Relaxed surfaces of Cs2HfO3 (Cmce)

Miller indices refer to the conventional cell with roughly a = 6.4 Å, b = 12.7 Å, c = 14.1 Å. A slab's termination, or an adsorbate's site, needn't be the most stable one. Unless it was free, the lattice is the bulk crystal's, which may come from another functional.

A (223) slab (40 Cs, 20 Hf and 60 O atoms), relaxed in r2SCAN+rVV10 with the first 42 atoms held:
120
Lattice="7.1108 0 0 1.5068 33.008 0 0 0 28.6133" pbc="T T F"
O 3.083 17.092 12.38
Cs 6.402 0.396 12.568
O 6.699 10.541 12.623
O 3.897 27.045 12.623
O 6.578 7.347 12.706
Cs 5.668 15.628 13.013
Cs 4.245 23.886 13.003
Hf 4.233 3.328 13.071
Hf 5.609 8.94 13.102
O 0.904 13.422 13.054
O 3.334 31.853 13.119
Cs 7.104 21.389 13.17
Cs 5.681 29.647 13.16
O 3.143 1.726 13.55
O 3.264 4.92 13.467
O 7.452 18.23 13.55
Cs 3.44 11.871 13.605
O 8.266 28.183 13.793
O 5.885 3.29 14.02
Cs 2.004 7.574 14.337
Cs 3.6 19.715 14.276
Hf 2.807 27.359 14.265
Hf 4.304 32.939 14.349
O 6.83 24 14.594
O 5.956 32.115 14.82
Cs 2.164 15.419 15.008
O 5.263 9.059 15.064
O 2.34 22.37 15.146
O 2.461 25.563 15.064
Cs 5.61 5.901 15.443
Hf 7.106 18.35 15.511
Hf 1.371 23.962 15.543
O 3.776 28.445 15.495
Cs 1.43 30.651 15.453
Cs 1.359 3.404 15.61
Cs 7.047 11.662 15.601
O 4.7 13.867 15.559
O 6.136 19.942 15.907
O 1.707 0.245 15.99
O 6.016 16.749 15.99
Cs 6.313 26.893 16.046
O 2.521 10.198 16.234
Hf 7.233 6.372 8.274
Cs 8.45 32.77 8.287
O 4.916 1.73 8.377
Cs 2.636 24.286 8.523
O 6.265 7.9 8.706
O 6.219 4.82 8.798
O 3.519 21.487 8.915
Cs 6.519 14.605 9.093
Hf 5.42 30.203 9.198
O 3.779 31.051 9.167
O 1.618 6.453 9.349
Hf 5.764 2.947 9.515
Cs 6.1 22.596 9.545
Cs 4.949 10.353 9.58
O 2.479 26.877 9.88
O 0.174 1.993 10.148
O 0.84 12.244 10.163
O 5.252 28.544 10.164
O 6.598 31.261 10.173
O 5.018 25.209 10.265
Cs 2.844 0.738 10.414
Cs 5.099 18.664 10.498
Cs 4.235 6.333 10.692
Cs 1.386 9.034 10.664
Hf 2.776 21.298 10.654
Hf 4.188 26.881 10.657
O 7.511 16.646 10.784
Cs 2.724 14.466 10.863
O 1.67 19.605 10.985
O 1.726 22.885 11.003
O 4.607 3.255 11.116
Cs 1.968 29.758 11.194
O 5.308 13.194 11.328
Hf 6.991 12.358 11.823
O 4.36 21.184 11.789
Cs 7.673 25.588 11.826
Cs 0.74 4.66 11.878
Hf 1.404 17.868 11.878
O 4.005 9.051 12.064
O 1.599 18.238 16.55
Hf 4.2 9.422 16.736
Cs 4.864 22.629 16.736
Cs 5.041 1.702 16.787
O 1.244 6.105 16.824
Hf 5.723 14.931 16.791
O 7.407 14.096 17.285
Cs 5.142 30.539 17.419
O 8.108 24.035 17.497
O 3.878 4.405 17.61
O 3.934 7.684 17.629
Cs 2.88 12.823 17.75
O 5.204 10.644 17.829
Cs 4.218 18.256 17.949
Cs 1.369 20.956 17.922
Hf 1.416 0.409 17.956
Hf 2.828 5.992 17.959
Cs 0.505 8.626 18.115
Cs 2.76 26.551 18.199
O 0.586 2.081 18.349
O 7.624 29.037 18.44
O 1.858 31.754 18.449
O 4.764 15.046 18.45
O 5.43 25.297 18.465
O 3.125 0.413 18.733
Cs 7.766 16.936 19.034
Cs 6.615 4.694 19.069
Hf 6.951 24.343 19.098
O 3.986 20.837 19.265
O 3.332 29.247 19.446
Hf 1.691 30.095 19.416
Cs 6.196 12.685 19.52
O 2.085 5.803 19.698
O 6.496 22.47 19.816
O 6.45 19.39 19.907
Cs 2.968 3.003 20.09
O 7.798 25.56 20.236
Hf 5.482 20.918 20.339
Cs 5.772 27.527 20.326
